Relaxed structures: Ru(0001) on AlF3(01−12) (rhombohedral trifluoride structure)

The metal film is strained to fit the substrate, and the learned potential PET-MAD placed it. DFT then relaxed the substrate's upper half and the film's two nearest planes, with the rest of the film rigid.

The substrate's slab alone (24 Al and 72 F atoms), relaxed in r2SCAN+rVV10:
96
Lattice="4.8015 0 0 0 20.0088 0 0 0 29.8913" pbc="T T F"
F 2.884 2.199 5.5
F 2.884 7.201 5.5
F 2.884 12.204 5.5
F 2.884 17.206 5.5
F 1.29 0.629 6.813
F 1.29 5.631 6.813
F 1.29 10.633 6.813
F 1.29 15.635 6.813
F 0.893 3.173 6.856
F 0.893 8.175 6.856
F 0.893 13.177 6.856
F 0.893 18.179 6.856
Al 2.368 2.1 7.082
Al 2.368 7.102 7.082
Al 2.368 12.104 7.082
Al 2.368 17.106 7.082
Al 0.002 4.584 7.382
Al 0.002 9.586 7.382
Al 0.002 14.588 7.382
Al 0.002 19.59 7.382
F 3.769 0.99 7.54
F 3.769 5.992 7.54
F 3.769 10.994 7.54
F 3.769 15.997 7.54
F 3.357 3.596 7.564
F 3.357 8.598 7.564
F 3.357 13.6 7.564
F 3.357 18.602 7.564
F 1.941 2.004 8.924
F 1.941 7.006 8.924
F 1.941 12.009 8.924
F 1.941 17.011 8.924
F 0.547 4.514 9.027
F 0.547 9.516 9.027
F 0.547 14.518 9.027
F 0.547 19.52 9.027
F 3.358 0.427 10.357
F 3.844 2.929 10.357
F 3.358 5.43 10.357
F 3.844 7.931 10.357
F 3.358 10.432 10.357
F 3.844 12.933 10.357
F 3.358 15.434 10.357
F 3.844 17.935 10.357
Al 2.401 1.911 10.707
Al 0 4.412 10.707
Al 2.401 6.913 10.707
Al 0 9.414 10.707
Al 2.401 11.915 10.707
Al 0 14.417 10.707
Al 2.401 16.918 10.707
Al 0 19.419 10.707
F 0.966 0.895 11.068
F 1.444 3.383 11.068
F 0.966 5.898 11.068
F 1.444 8.385 11.068
F 0.966 10.9 11.068
F 1.444 13.387 11.068
F 0.966 15.902 11.068
F 1.444 18.39 11.068
F 2.958 1.808 12.387
F 2.958 6.811 12.387
F 2.958 11.813 12.387
F 2.958 16.815 12.387
F 4.345 4.319 12.489
F 4.345 9.321 12.489
F 4.345 14.323 12.489
F 4.345 19.325 12.489
F 0.964 2.727 13.85
F 0.964 7.729 13.85
F 0.964 12.731 13.85
F 0.964 17.733 13.85
F 1.375 0.33 13.872
F 1.375 5.332 13.872
F 1.375 10.334 13.872
F 1.375 15.336 13.872
Al 2.411 1.738 14.03
Al 2.411 6.74 14.03
Al 2.411 11.742 14.03
Al 2.411 16.744 14.03
Al 4.777 4.222 14.332
Al 4.777 9.225 14.332
Al 4.777 14.227 14.332
Al 4.777 19.229 14.332
F 3.696 0.69 14.602
F 3.303 3.148 14.559
F 3.696 5.692 14.602
F 3.303 8.15 14.559
F 3.696 10.694 14.602
F 3.303 13.152 14.559
F 3.696 15.696 14.602
F 3.303 18.154 14.559
F 0.492 4.125 15.913
F 0.492 9.127 15.913
F 0.492 14.129 15.913
F 0.492 19.131 15.913

The strained film alone (56 Ru atoms), relaxed in r2SCAN+rVV10:
56
Lattice="4.8015 0 0 0 20.0088 0 0 0 29.8913" pbc="T T F"
Ru 4.015 0.086 18.101
Ru 1.614 1.516 18.101
Ru 4.015 2.945 18.101
Ru 1.614 4.374 18.101
Ru 4.015 5.803 18.101
Ru 1.614 7.232 18.101
Ru 4.015 8.662 18.101
Ru 1.614 10.091 18.101
Ru 4.015 11.52 18.101
Ru 1.614 12.949 18.101
Ru 4.015 14.378 18.101
Ru 1.614 15.808 18.101
Ru 4.015 17.237 18.101
Ru 1.614 18.666 18.101
Ru 2.399 0.086 20.087
Ru 4.8 1.516 20.087
Ru 2.399 2.945 20.087
Ru 4.8 4.374 20.087
Ru 2.399 5.803 20.087
Ru 4.8 7.232 20.087
Ru 2.399 8.662 20.087
Ru 4.8 10.091 20.087
Ru 2.399 11.52 20.087
Ru 4.8 12.949 20.087
Ru 2.399 14.378 20.087
Ru 4.8 15.807 20.087
Ru 2.399 17.237 20.087
Ru 4.8 18.666 20.087
Ru 4.02 0.087 22.148
Ru 1.619 1.516 22.148
Ru 4.02 2.945 22.148
Ru 1.619 4.374 22.148
Ru 4.02 5.803 22.148
Ru 1.619 7.233 22.148
Ru 4.02 8.662 22.148
Ru 1.619 10.091 22.148
Ru 4.02 11.52 22.148
Ru 1.619 12.95 22.148
Ru 4.02 14.379 22.148
Ru 1.619 15.808 22.148
Ru 4.02 17.237 22.148
Ru 1.619 18.666 22.148
Ru 2.42 0.087 24.276
Ru 0.019 1.516 24.276
Ru 2.42 2.945 24.276
Ru 0.019 4.374 24.276
Ru 2.42 5.803 24.276
Ru 0.019 7.233 24.276
Ru 2.42 8.662 24.276
Ru 0.019 10.091 24.276
Ru 2.42 11.52 24.276
Ru 0.019 12.95 24.276
Ru 2.42 14.379 24.276
Ru 0.019 15.808 24.276
Ru 2.42 17.237 24.276
Ru 0.019 18.666 24.276
